Relaxed structures from a DFT study of these cases:
- B on Si's site in TiSi2 (Fddd)
- off-center B on Ti's site in TiSi2 (Fddd)
- interstitial B in TiSi2 (Fddd)

They can include metastable forms and reference structures, such as a clean host or a free molecule. Learned potentials proposed many of the starting structures, and made any amorphous part.

A periodic cell (BSi128Ti64), relaxed in r2SCAN:
193
Lattice="9.5576 8.2293 8.5228 -9.5576 -8.2293 8.5228 9.5576 -8.2293 -8.5228" pbc="T T T"
Si 8.363 -8.944 -6.391
Si 4.777 -11.011 -4.258
Si 7.168 -9.565 -4.259
Ti 9.553 -8.223 -4.259
Si 7.166 -6.895 -4.263
Si 9.564 -5.447 -4.273
Ti 11.956 -4.113 -4.253
Si 4.679 -5.495 -4.161
Si 3.584 -13.066 -2.131
Ti 3.582 -10.29 -2.128
Si 5.975 -8.953 -2.13
Si 3.583 -7.514 -2.126
Si 8.365 -7.505 -2.129
Ti 5.977 -6.176 -2.121
Ti 10.754 -6.171 -2.131
Si 3.548 -4.813 -2.092
Si 8.363 -4.831 -2.138
Si 13.152 -4.841 -2.129
Si 5.974 -3.398 -2.138
Si 10.789 -3.416 -2.092
Ti 3.583 -2.058 -2.131
Ti 8.36 -2.053 -2.121
Ti 13.146 -2.058 -2.125
Si 0.016 -15.136 0.004
Si 2.383 -13.674 -0.007
Ti 4.773 -12.342 0.001
Si 2.385 -11.012 0.003
Si 4.78 -9.567 -0.002
Ti 2.388 -8.229 0.002
Ti 7.17 -8.229 -0.002
Si -0.001 -6.887 0.003
Si 4.777 -6.891 0.001
Si 9.562 -6.898 -0.002
Si 2.378 -5.456 0.013
Si 7.171 -5.451 -0.002
Si 11.951 -5.457 0.001
Ti -0.003 -4.113 0.004
Ti 4.778 -4.11 -0.001
Ti 9.558 -4.119 -0.001
Si 2.385 -2.772 0.001
Si 7.166 -2.778 -0.002
Si 11.959 -2.773 0.013
Si 4.774 -1.331 -0.002
Si 9.559 -1.338 0.001
Si 14.337 -1.342 0.003
Ti 7.167 0 -0.002
Ti 11.949 -0.001 0.002
Ti 16.724 -0.01 -0.002
Ti -1.223 -14.343 2.114
Si 1.214 -13.064 2.131
Si 3.59 -11.615 2.136
Ti 1.215 -10.26 2.136
Ti 5.976 -10.286 2.129
Si 8.365 -8.952 2.128
Si -1.19 -8.929 2.122
Si 3.597 -8.943 2.128
Si 1.2 -7.493 2.133
Si 5.975 -7.508 2.127
Ti -1.195 -6.168 2.134
Ti 3.584 -6.17 2.129
Ti 8.366 -6.173 2.125
Si 1.191 -4.824 2.137
Si 5.973 -4.838 2.119
Si 10.759 -4.837 2.125
Si -1.196 -3.389 2.133
Si 3.577 -3.393 2.125
Si 8.364 -3.391 2.119
Si 13.145 -3.405 2.137
Ti 5.97 -2.057 2.125
Ti 10.753 -2.06 2.129
Ti 15.531 -2.062 2.134
Ti 1.191 -2.049 2.131
Si 3.581 -0.717 2.129
Si 8.361 -0.722 2.127
Si 13.136 -0.736 2.133
Si 1.19 0.728 2.137
Si 5.971 0.723 2.128
Si 10.74 0.713 2.128
Si 15.526 0.699 2.122
Ti 13.121 2.031 2.136
Ti 8.36 2.056 2.129
Si -0.968 -11.472 2.303
Si 9.57 -5.461 4.246
Si 4.774 -5.44 4.248
Ti 7.168 -4.115 4.236
Si 4.766 -2.768 4.246
Si 9.562 -2.79 4.248
Ti -2.389 -12.344 4.252
Si 4.784 -11.005 4.264
Si -2.387 -9.564 4.259
Si 7.171 -9.566 4.258
Si 2.412 -9.543 4.269
Ti -4.774 -8.236 4.263
Ti 0.004 -8.222 4.263
Ti 4.784 -8.222 4.26
Si -2.39 -6.893 4.264
Si 2.39 -6.884 4.261
Si 7.174 -6.896 4.25
Si -4.781 -5.455 4.263
Si 0.001 -5.448 4.265
Ti -2.389 -4.115 4.263
Ti 2.392 -4.109 4.265
Ti 11.945 -4.12 4.265
Si 0.002 -2.774 4.263
Si 2.385 -1.332 4.262
Si 7.163 -1.333 4.25
Si 11.947 -1.346 4.261
Ti 4.774 0.003 4.258
Ti 9.553 -0.008 4.26
Ti 14.333 -0.007 4.263
Si 2.392 1.338 4.263
Si 7.165 1.336 4.258
Si 11.924 1.314 4.269
Si 4.781 2.781 4.259
Si 9.552 2.776 4.264
Ti 7.168 4.115 4.261
Ti 11.938 4.113 4.27
Si 0.1 -10.964 4.362
Si 8.382 -4.807 6.347
Si 5.955 -3.423 6.347
Si -3.586 -8.953 6.393
Si 5.971 -8.959 6.388
Si 1.196 -8.945 6.396
Si -5.974 -7.511 6.392
Si -1.196 -7.506 6.392
Si 3.578 -7.508 6.388
Si 8.367 -7.52 6.384
Ti -3.586 -6.173 6.393
Ti 1.197 -6.169 6.394
Ti 5.958 -6.181 6.357
Ti 10.751 -6.175 6.388
Si -1.195 -4.834 6.395
Si 3.59 -4.832 6.403
Si -3.584 -3.395 6.395
Si 1.195 -3.392 6.392
Si 10.747 -3.397 6.403
Ti -1.193 -2.057 6.393
Ti 3.586 -2.054 6.388
Ti 8.378 -2.049 6.357
Si 1.195 -0.719 6.392
Si 5.969 -0.709 6.384
Si 10.758 -0.721 6.388
Si 3.582 0.724 6.391
Si 8.365 0.73 6.388
Ti 5.976 2.056 6.391
Ti 10.748 2.058 6.398
Si 8.362 3.395 6.393
Si 5.974 4.834 6.393
Si 10.742 4.841 6.394
Si 7.257 -5.62 8.355
Si 7.079 -2.61 8.355
Ti -7.174 -8.223 8.525
Si -4.781 -6.892 8.523
Si -0.001 -6.891 8.521
Si 4.774 -6.904 8.509
Si -2.391 -5.45 8.522
Si 2.394 -5.447 8.526
Ti 0.006 -4.116 8.524
Ti 4.834 -4.116 8.545
Ti 9.502 -4.113 8.545
Si -2.388 -2.779 8.522
Si 2.396 -2.784 8.516
Si 0.002 -1.338 8.523
Si 4.763 -1.322 8.527
Si 9.563 -1.325 8.509
Ti 2.395 -0.006 8.525
Ti 7.17 0.01 8.521
Si 4.782 1.338 8.522
Si 7.168 2.782 8.524
Ti 4.782 4.113 8.526
Si 7.168 5.447 8.524
Si 9.554 6.892 8.522
B 7.168 -4.115 9.72
Ti 6.002 -2.116 10.637
Ti -5.979 -6.168 10.651
Si -3.584 -4.834 10.651
Si 1.189 -4.844 10.659
Si -1.195 -3.395 10.651
Si 3.565 -3.395 10.654
Ti 1.2 -2.062 10.651
Si 3.589 -0.728 10.66
Si 1.198 0.717 10.652
Si 5.973 0.715 10.655
Ti 3.588 2.049 10.654
Si 5.974 3.389 10.656
Si 5.747 -4.987 10.826
Si -0.002 -2.781 12.782
Si 4.772 -2.783 12.773
Si 2.387 -1.338 12.786
Ti 0.004 -0.003 12.781
Si 2.394 1.332 12.785
Ti -1.197 -2.056 14.913
Si 1.196 -0.724 14.914

A periodic cell (BSi128Ti63), relaxed in r2SCAN:
192
Lattice="9.5576 8.2293 8.5228 -9.5576 -8.2293 8.5228 9.5576 -8.2293 -8.5228" pbc="T T T"
Si 8.357 -8.945 -6.396
Ti 8.36 -6.197 -6.394
Si 4.777 -11.007 -4.262
Si 7.16 -9.563 -4.261
Ti 4.772 -8.229 -4.255
Si 7.162 -6.896 -4.262
Si 4.784 -5.451 -4.261
Si 9.557 -5.47 -4.271
Ti 11.949 -4.162 -4.235
Si 3.578 -13.063 -2.128
Ti 3.572 -10.299 -2.124
Si 5.964 -8.951 -2.129
Si 3.566 -7.525 -2.108
Si 8.361 -7.51 -2.13
Ti 5.97 -6.18 -2.125
Ti 10.755 -6.17 -2.134
Si 3.585 -4.836 -2.133
Si 8.37 -4.835 -2.134
Si 13.148 -4.843 -2.118
Si 5.983 -3.394 -2.133
Si 10.749 -3.381 -2.114
Si 2.39 -13.682 0.007
Ti 4.759 -12.331 0.012
Si 2.337 -11.027 0.03
Si 4.757 -9.582 -0.007
Ti 7.16 -8.226 -0.001
Si 4.768 -6.884 0.007
Si 9.556 -6.895 -0.001
Si 11.945 -5.453 0.004
Si 2.382 -5.424 -0.001
Si 7.166 -5.446 -0.002
Ti 4.776 -4.111 -0.003
Ti 9.555 -4.118 0.007
Si 2.391 -2.763 0
Si 7.172 -2.78 -0.005
Si 11.954 -2.783 -0.006
Si 4.787 -1.335 0
Si 9.562 -1.331 -0.013
Si 14.324 -1.34 -0.017
Ti 2.393 -0.008 -0.001
Ti 2.333 -8.219 0.082
Si 0.141 -9.72 0.223
Si 1.195 -13.09 2.129
Si -1.187 -11.706 2.095
Ti 5.95 -10.293 2.127
Si 3.623 -8.928 2.11
Si 8.358 -8.948 2.127
Si 5.965 -7.51 2.138
Si 1.221 -7.122 2.138
Ti 8.358 -6.175 2.13
Ti -1.2 -6.133 2.123
Ti 3.586 -6.144 2.14
Si 5.972 -4.836 2.128
Si 10.752 -4.835 2.131
Si 1.193 -4.689 2.131
Si -1.204 -3.369 2.127
Si 3.594 -3.371 2.134
Si 8.364 -3.392 2.133
Si 13.139 -3.391 2.129
Ti 5.981 -2.055 2.135
Ti 10.751 -2.058 2.13
Ti 15.523 -2.054 2.125
Ti 1.195 -2.018 2.13
Si 3.591 -0.716 2.134
Si 8.368 -0.726 2.132
Si 13.137 -0.725 2.129
Si 1.196 0.741 2.13
Si 5.981 0.721 2.131
Si 10.753 0.719 2.131
Si 15.523 0.72 2.131
Ti 3.587 2.04 2.131
Ti 8.364 2.054 2.131
Ti 13.142 2.055 2.132
Si 3.566 -11.663 2.157
B 0.916 -9.088 2.213
Si -1.256 -8.899 2.159
Si 2.255 -9.726 4.022
Ti -2.362 -12.325 4.247
Si 0.067 -11.077 4.236
Ti 0.031 -8.201 4.189
Si 4.784 -11.029 4.264
Si -2.374 -9.562 4.275
Si 7.17 -9.576 4.252
Ti 4.752 -8.262 4.253
Ti -4.769 -8.226 4.261
Si -2.39 -6.876 4.251
Si 2.42 -6.869 4.294
Si 7.161 -6.897 4.26
Si 9.557 -5.455 4.257
Si -4.779 -5.445 4.265
Si 0.007 -5.42 4.265
Si 4.781 -5.445 4.269
Ti -2.387 -4.107 4.263
Ti 2.396 -4.09 4.272
Ti 7.168 -4.12 4.26
Ti 11.948 -4.116 4.256
Si -0.001 -2.76 4.26
Si 4.786 -2.775 4.266
Si 9.552 -2.785 4.269
Si 2.395 -1.334 4.268
Si 7.18 -1.342 4.278
Si 11.941 -1.332 4.271
Ti -0.003 -0.009 4.262
Ti 4.787 -0.003 4.266
Ti 9.564 -0.004 4.271
Si 2.392 1.324 4.263
Si 7.176 1.331 4.264
Si 11.947 1.333 4.267
Si 4.781 2.765 4.262
Si 9.564 2.774 4.264
Ti 7.171 4.104 4.265
Ti 3.559 -10.279 6.349
Si 1.203 -8.969 6.34
Ti -5.965 -10.286 6.388
Ti -1.175 -10.297 6.374
Si 5.97 -8.956 6.383
Si -3.578 -8.948 6.395
Si -5.972 -7.508 6.393
Si -1.18 -7.516 6.372
Si 3.58 -7.523 6.387
Si 8.361 -7.52 6.387
Ti -3.581 -6.176 6.39
Ti 1.193 -6.171 6.389
Ti 5.968 -6.177 6.393
Ti 10.751 -6.167 6.395
Si -1.196 -4.837 6.396
Si 3.581 -4.84 6.396
Si 8.36 -4.842 6.378
Si -3.593 -3.394 6.393
Si 1.191 -3.391 6.397
Si 5.979 -3.4 6.392
Si 10.762 -3.376 6.384
Ti -1.2 -2.057 6.395
Ti 3.587 -2.061 6.397
Ti 8.388 -2.049 6.437
Si 1.192 -0.72 6.396
Si 5.976 -0.726 6.4
Si 10.749 -0.744 6.435
Si 3.586 0.708 6.396
Si 8.366 0.708 6.4
Ti 5.978 2.052 6.391
Ti 10.754 2.051 6.401
Si 8.367 3.389 6.388
Si 5.968 4.829 6.391
Si 10.757 4.837 6.387
Ti 8.361 6.169 6.388
Ti -2.383 -8.227 8.518
Ti 2.381 -8.233 8.514
Ti 7.161 -8.231 8.517
Si -4.774 -6.895 8.524
Si 0.001 -6.898 8.519
Si 4.771 -6.9 8.521
Si 9.558 -6.907 8.519
Si -2.393 -5.451 8.525
Si 2.387 -5.455 8.522
Si 7.166 -5.466 8.523
Ti 9.556 -4.164 8.493
Ti -0.005 -4.114 8.526
Ti 4.778 -4.126 8.52
Si -2.389 -2.782 8.53
Si 2.392 -2.782 8.526
Si 7.168 -2.8 8.52
Si -0.005 -1.339 8.526
Si 4.778 -1.347 8.534
Ti 2.392 -0.006 8.526
Ti 7.184 -0.022 8.532
Si 4.779 1.335 8.52
Si 9.523 1.358 8.499
Si 7.163 2.791 8.514
Ti 4.777 4.113 8.524
Ti 9.55 4.14 8.512
Si 7.16 5.458 8.517
Si 9.554 6.895 8.516
Si 5.963 0.738 10.644
Si -3.594 -4.835 10.657
Si 1.196 -4.836 10.654
Si 5.983 -4.839 10.651
Si -1.199 -3.403 10.657
Si 3.591 -3.403 10.65
Ti 1.196 -2.059 10.654
Ti 6.013 -2.059 10.656
Si 3.589 -0.719 10.657
Si 1.195 0.718 10.653
Ti 3.587 2.058 10.654
Si 5.973 3.401 10.656
Ti 2.397 -4.113 12.781
Si 0 -2.781 12.781
Si 4.781 -2.781 12.774
Si 2.395 -1.338 12.782
Ti -0.003 -0.005 12.78
Si 2.39 1.335 12.785
Si 1.198 -0.719 14.911

A periodic cell (BSi128Ti63), relaxed in r2SCAN:
192
Lattice="9.5576 8.2293 8.5228 -9.5576 -8.2293 8.5228 9.5576 -8.2293 -8.5228" pbc="T T T"
Si 8.359 -8.942 -6.391
Si 7.165 -9.557 -4.258
Si 7.174 -6.886 -4.268
Si 4.789 -5.444 -4.268
Ti 11.98 -4.163 -4.252
Si 4.765 -10.997 -4.237
Si 9.558 -5.476 -4.225
Si 10.741 -3.383 -2.168
Si 3.574 -13.051 -2.11
Ti 3.548 -10.302 -2.073
Si 5.964 -8.946 -2.132
Si 3.586 -7.507 -2.147
Si 8.364 -7.507 -2.13
Ti 5.979 -6.171 -2.135
Ti 10.759 -6.18 -2.122
Si 13.156 -4.85 -2.115
Si 3.587 -4.828 -2.137
Si 8.369 -4.826 -2.14
Si 5.979 -3.389 -2.146
Si -0.001 -15.141 0.001
Si 2.396 -13.631 0.002
Ti 4.768 -12.322 0.02
Si 4.769 -9.56 0.003
Ti 2.39 -8.177 -0.031
Ti 7.166 -8.22 -0.003
Si -0.003 -6.902 0.005
Si 4.779 -6.881 -0.005
Si 9.557 -6.893 0.001
Si 2.387 -5.429 -0.005
Si 7.173 -5.442 -0.007
Si 11.948 -5.449 0.007
Ti -0.002 -4.104 0.004
Ti 4.783 -4.107 -0.009
Ti 9.564 -4.114 -0.008
Si 2.389 -2.769 -0.002
Si 7.178 -2.775 -0.02
Si 11.947 -2.789 -0.012
Si -0.002 -1.333 0
Si 4.78 -1.336 -0.004
Si 9.554 -1.334 -0.014
Si 14.331 -1.341 -0.011
Ti 2.39 0.001 0.001
Ti 7.169 0.001 0
Ti 11.947 -0.004 -0.002
Si 0.042 -9.617 0.051
Si 2.195 -10.843 0.39
Ti -1.172 -14.371 2.136
Si -1.268 -11.612 2.069
Ti 5.947 -10.289 2.14
Si -1.182 -8.922 2.148
Si 3.596 -8.862 2.082
Si 8.355 -8.946 2.128
Si 1.179 -7.485 2.124
Si 5.964 -7.503 2.129
Ti -1.199 -6.155 2.132
Ti 3.579 -6.157 2.124
Ti 8.357 -6.173 2.129
Si 1.191 -4.853 2.131
Si 5.974 -4.839 2.121
Si 10.748 -4.833 2.132
Si -1.195 -3.389 2.138
Si 3.582 -3.396 2.123
Si 8.367 -3.393 2.123
Si 13.137 -3.388 2.136
Ti 1.193 -2.06 2.131
Ti 5.979 -2.061 2.122
Ti 10.755 -2.058 2.126
Ti 15.524 -2.053 2.136
Si 3.59 -0.728 2.13
Si 8.371 -0.728 2.125
Si 13.141 -0.72 2.131
Si 1.197 0.69 2.136
Si 5.979 0.71 2.135
Si 10.757 0.717 2.129
Si 15.535 0.734 2.124
Ti 3.591 2.029 2.134
Ti 8.37 2.049 2.132
Si 1.195 -13.199 2.151
Si 3.772 -11.756 2.239
B 1.798 -11.175 2.576
Si 0.052 -10.851 4.037
Si 2.317 -9.589 4.147
Ti -2.353 -12.305 4.244
Ti 4.748 -8.268 4.242
Si 2.386 -6.889 4.248
Si 4.836 -11.017 4.317
Si 7.174 -9.571 4.258
Si -2.406 -9.54 4.26
Ti -4.787 -8.215 4.268
Ti -0.01 -8.18 4.283
Ti 9.55 -8.233 4.26
Si -2.394 -6.875 4.263
Si 7.158 -6.9 4.256
Si 4.777 -5.453 4.254
Si 9.553 -5.453 4.262
Si -4.787 -5.439 4.271
Si -0.004 -5.435 4.261
Ti -2.396 -4.104 4.269
Ti 2.389 -4.105 4.259
Ti 7.165 -4.12 4.251
Ti 11.942 -4.113 4.266
Si -0.002 -2.769 4.266
Si 4.778 -2.782 4.254
Si 9.564 -2.786 4.265
Si 2.391 -1.346 4.262
Si 7.171 -1.343 4.257
Si 11.953 -1.332 4.272
Ti 0.001 -0.008 4.267
Ti 4.783 -0.012 4.265
Ti 9.563 -0.007 4.259
Ti 14.34 0.011 4.256
Si 2.396 1.302 4.271
Si 7.181 1.319 4.269
Si 11.95 1.337 4.256
Si 4.811 2.748 4.259
Si 9.565 2.776 4.265
Ti 7.18 4.101 4.271
Ti -1.174 -10.296 6.346
Ti -5.972 -10.283 6.389
Ti 3.567 -10.29 6.366
Si 1.201 -8.969 6.383
Si 5.967 -8.955 6.386
Si -3.583 -8.942 6.393
Si -5.982 -7.494 6.395
Si -1.206 -7.505 6.401
Si 3.574 -7.517 6.378
Si 8.358 -7.514 6.389
Ti -3.591 -6.166 6.396
Ti 1.19 -6.187 6.38
Ti 5.967 -6.175 6.39
Ti 10.746 -6.152 6.408
Si -1.196 -4.823 6.393
Si 3.578 -4.846 6.385
Si 8.351 -4.83 6.379
Si -3.59 -3.388 6.405
Si 1.192 -3.399 6.393
Si 5.966 -3.404 6.379
Si 10.743 -3.371 6.407
Ti -1.2 -2.054 6.397
Ti 3.584 -2.063 6.39
Ti 8.362 -2.055 6.39
Si 10.737 -0.753 6.402
Si 1.197 -0.725 6.396
Si 5.981 -0.729 6.393
Si 3.593 0.717 6.399
Si 8.374 0.708 6.398
Ti 5.984 2.046 6.402
Ti 10.757 2.045 6.398
Si 8.373 3.381 6.4
Si 5.989 4.815 6.415
Si 10.753 4.833 6.391
Ti 8.361 6.169 6.394
Ti 7.166 -8.231 8.518
Si -4.778 -6.894 8.522
Si 0.003 -6.9 8.522
Si 4.773 -6.904 8.516
Si -2.38 -5.455 8.518
Si 2.384 -5.455 8.517
Si 7.164 -5.459 8.521
Ti -0.004 -4.112 8.526
Ti 4.773 -4.123 8.514
Ti 9.546 -4.144 8.517
Si -2.386 -2.772 8.536
Si 2.389 -2.779 8.523
Si 7.151 -2.755 8.494
Si -0.003 -1.335 8.525
Si 4.769 -1.333 8.524
Ti 2.39 0 8.527
Ti 7.181 -0.013 8.532
Si 4.781 1.336 8.534
Si 7.167 2.783 8.53
Ti 4.781 4.112 8.533
Si 7.169 5.457 8.533
Si -3.536 -4.874 10.647
Si 3.585 -3.395 10.647
Ti 5.978 -2.046 10.646
Ti 3.588 -6.17 10.65
Si 1.196 -4.837 10.653
Si 5.978 -4.821 10.652
Si -1.192 -3.399 10.661
Ti 1.192 -2.057 10.654
Si 3.583 -0.713 10.658
Si 1.191 0.721 10.656
Si 5.981 0.721 10.659
Ti 3.582 2.061 10.662
Si 5.97 3.395 10.664
Ti 2.395 -4.11 12.78
Si 0.002 -2.781 12.787
Si 4.775 -2.767 12.774
Si 2.387 -1.332 12.784
Si 2.378 1.342 12.792
Si 1.193 -0.718 14.916

A periodic cell (BSi127Ti64), relaxed in r2SCAN:
192
Lattice="9.5576 8.2293 8.5228 -9.5576 -8.2293 8.5228 9.5576 -8.2293 -8.5228" pbc="T T T"
Si 8.399 -8.913 -6.419
Ti 8.367 -6.182 -6.375
Si 4.782 -11.004 -4.264
Si 7.184 -9.559 -4.276
Ti 4.78 -8.229 -4.263
Ti 9.579 -8.208 -4.321
Si 7.168 -6.893 -4.261
Si 4.779 -5.453 -4.26
Si 9.549 -5.439 -4.26
Ti 7.165 -4.113 -4.258
Ti 10.757 -6.179 -2.154
Si 3.583 -13.069 -2.133
Ti 3.585 -10.289 -2.132
Si 5.98 -8.953 -2.137
Si 3.585 -7.509 -2.131
Si 8.372 -7.516 -2.149
Ti 5.976 -6.174 -2.13
Si 3.585 -4.835 -2.128
Si 8.364 -4.839 -2.128
Si 13.136 -4.842 -2.142
Si 5.972 -3.395 -2.127
Si 10.754 -3.4 -2.133
Ti 3.584 -2.061 -2.126
Ti 8.362 -2.06 -2.13
Si 2.398 -13.668 -0.001
Ti 0.006 -12.353 0.011
Si 2.388 -11.01 0
Si 0.001 -9.568 0.002
Si 4.78 -9.565 -0.002
Ti 2.39 -8.228 0.001
Ti 7.171 -8.227 -0.005
Si -0.001 -6.893 0
Si 4.78 -6.892 0.002
Si 9.559 -6.89 -0.01
Si 7.168 -5.45 0.001
Si 11.944 -5.453 -0.007
Si 2.388 -5.447 0.001
Ti 4.776 -4.11 0.005
Ti 9.556 -4.113 0.001
Si 2.384 -2.765 0.009
Si 7.165 -2.775 0.003
Si 11.946 -2.779 -0.002
Si 4.763 -1.329 0.015
Si 9.557 -1.337 0
Si 14.336 -1.338 -0.002
Ti 7.167 0 0.001
Ti 11.947 -0.001 0
Ti 16.727 0.003 0.002
Si 0.097 -15.158 0.14
Ti 2.368 0.021 0.06
Si 1.195 -13.186 2.131
Si -1.188 -11.633 2.135
Si 3.577 -11.633 2.126
Ti 1.195 -10.294 2.131
Ti 5.973 -10.287 2.129
Si -1.195 -8.952 2.132
Si 3.584 -8.952 2.13
Si 8.364 -8.949 2.13
Si 1.195 -7.507 2.131
Si 5.977 -7.506 2.133
Ti -1.196 -6.169 2.129
Ti 3.585 -6.169 2.132
Ti 8.364 -6.172 2.132
Si 1.195 -4.822 2.131
Si 5.974 -4.833 2.135
Si 10.752 -4.837 2.131
Si -1.19 -3.386 2.127
Si 3.58 -3.386 2.134
Si 8.362 -3.394 2.133
Si 13.143 -3.394 2.128
Ti 5.971 -2.053 2.134
Ti 10.752 -2.058 2.131
Ti 15.534 -2.053 2.127
Ti 1.195 -2.011 2.131
Si 8.362 -0.721 2.132
Si 13.143 -0.721 2.129
B 1.195 0.728 2.131
Si 5.972 0.72 2.13
Si 10.752 0.72 2.131
Si 15.533 0.72 2.131
Ti 8.363 2.057 2.129
Ti 13.141 2.057 2.132
Si 3.548 -0.683 2.158
Si 2.292 1.3 4.122
Si 4.766 2.769 4.249
Ti 2.383 -12.353 4.251
Si -4.78 -11.005 4.263
Si 0.002 -11.01 4.262
Si 4.775 -11.011 4.257
Si -2.391 -9.565 4.264
Si 2.388 -9.568 4.259
Si 7.168 -9.566 4.26
Ti -4.782 -8.227 4.266
Ti 0 -8.228 4.261
Ti 4.779 -8.23 4.261
Si -2.391 -6.892 4.26
Si 2.39 -6.893 4.261
Si 7.179 -6.9 4.274
Si -4.778 -5.45 4.26
Si 4.782 -5.452 4.264
Si 9.561 -5.453 4.268
Si 0.001 -5.447 4.26
Ti -2.386 -4.11 4.256
Ti 2.391 -4.116 4.263
Ti 7.171 -4.117 4.267
Ti 11.948 -4.113 4.261
Si 0.006 -2.765 4.253
Si 4.777 -2.773 4.263
Si 9.559 -2.779 4.263
Si 2.392 -1.34 4.274
Si 7.169 -1.338 4.264
Si 11.948 -1.337 4.261
Ti 4.777 0.003 4.26
Ti 9.558 -0.001 4.262
Si 7.168 1.337 4.259
Si 11.947 1.337 4.262
Si 9.558 2.777 4.261
Ti 7.166 4.113 4.259
Ti 11.947 4.115 4.263
Ti 3.584 -10.287 6.39
Si -3.591 -8.953 6.399
Si 1.195 -8.951 6.391
Si 5.978 -8.947 6.391
Si -5.982 -7.516 6.41
Si -1.196 -7.509 6.392
Si 3.585 -7.509 6.392
Si 8.387 -7.494 6.422
Ti -3.587 -6.174 6.392
Ti 1.195 -6.172 6.391
Ti 5.977 -6.172 6.399
Ti 10.747 -6.179 6.415
Si -1.196 -4.835 6.389
Si 3.586 -4.835 6.394
Si 8.369 -4.842 6.404
Si -3.582 -3.395 6.388
Si 1.193 -3.393 6.39
Si 5.976 -3.395 6.397
Si 10.75 -3.4 6.395
Ti -1.194 -2.061 6.388
Ti 3.583 -2.056 6.394
Ti 8.363 -2.058 6.395
Si 1.186 -0.718 6.378
Si 5.969 -0.718 6.393
Si 10.752 -0.722 6.393
Si 3.56 0.735 6.363
Si 8.362 0.72 6.392
Ti 5.97 2.057 6.385
Ti 10.752 2.058 6.393
Si 8.361 3.395 6.39
Si 5.971 4.834 6.388
Si 10.754 4.836 6.394
Si -4.778 -6.893 8.522
Si 0 -6.893 8.522
Si 4.779 -6.892 8.526
Si -2.389 -5.453 8.521
Si 2.389 -5.452 8.523
Si 7.181 -5.461 8.535
Ti -4.776 -4.113 8.52
Ti 0 -4.114 8.521
Ti 4.781 -4.116 8.525
Si -2.388 -2.776 8.521
Si 2.389 -2.777 8.522
Si 7.172 -2.782 8.527
Si 0.001 -1.335 8.518
Si 4.779 -1.337 8.524
Ti 2.388 0 8.516
Ti 7.168 -0.001 8.523
Si 4.768 1.33 8.51
Si 7.165 2.777 8.52
Ti 4.776 4.112 8.517
Ti 9.556 4.114 8.521
Si 7.17 5.456 8.521
Si 9.555 6.889 8.51
Ti -5.978 -6.182 10.636
Si 5.973 3.396 10.65
Si -3.584 -4.833 10.651
Si 1.195 -4.834 10.654
Si 5.973 -4.833 10.656
Si -1.195 -3.394 10.652
Si 3.584 -3.394 10.655
Ti 1.195 -2.056 10.654
Ti 5.974 -2.058 10.655
Si 3.583 -0.72 10.654
Si 1.195 0.721 10.654
Si 5.97 0.723 10.652
Ti 3.583 2.057 10.653
Si 0.001 -2.777 12.785
Si 2.388 -1.335 12.789
Ti 0.001 0 12.791
Si 2.388 1.34 12.794
Ti -1.194 -2.056 14.913
Si 1.203 -0.718 14.929
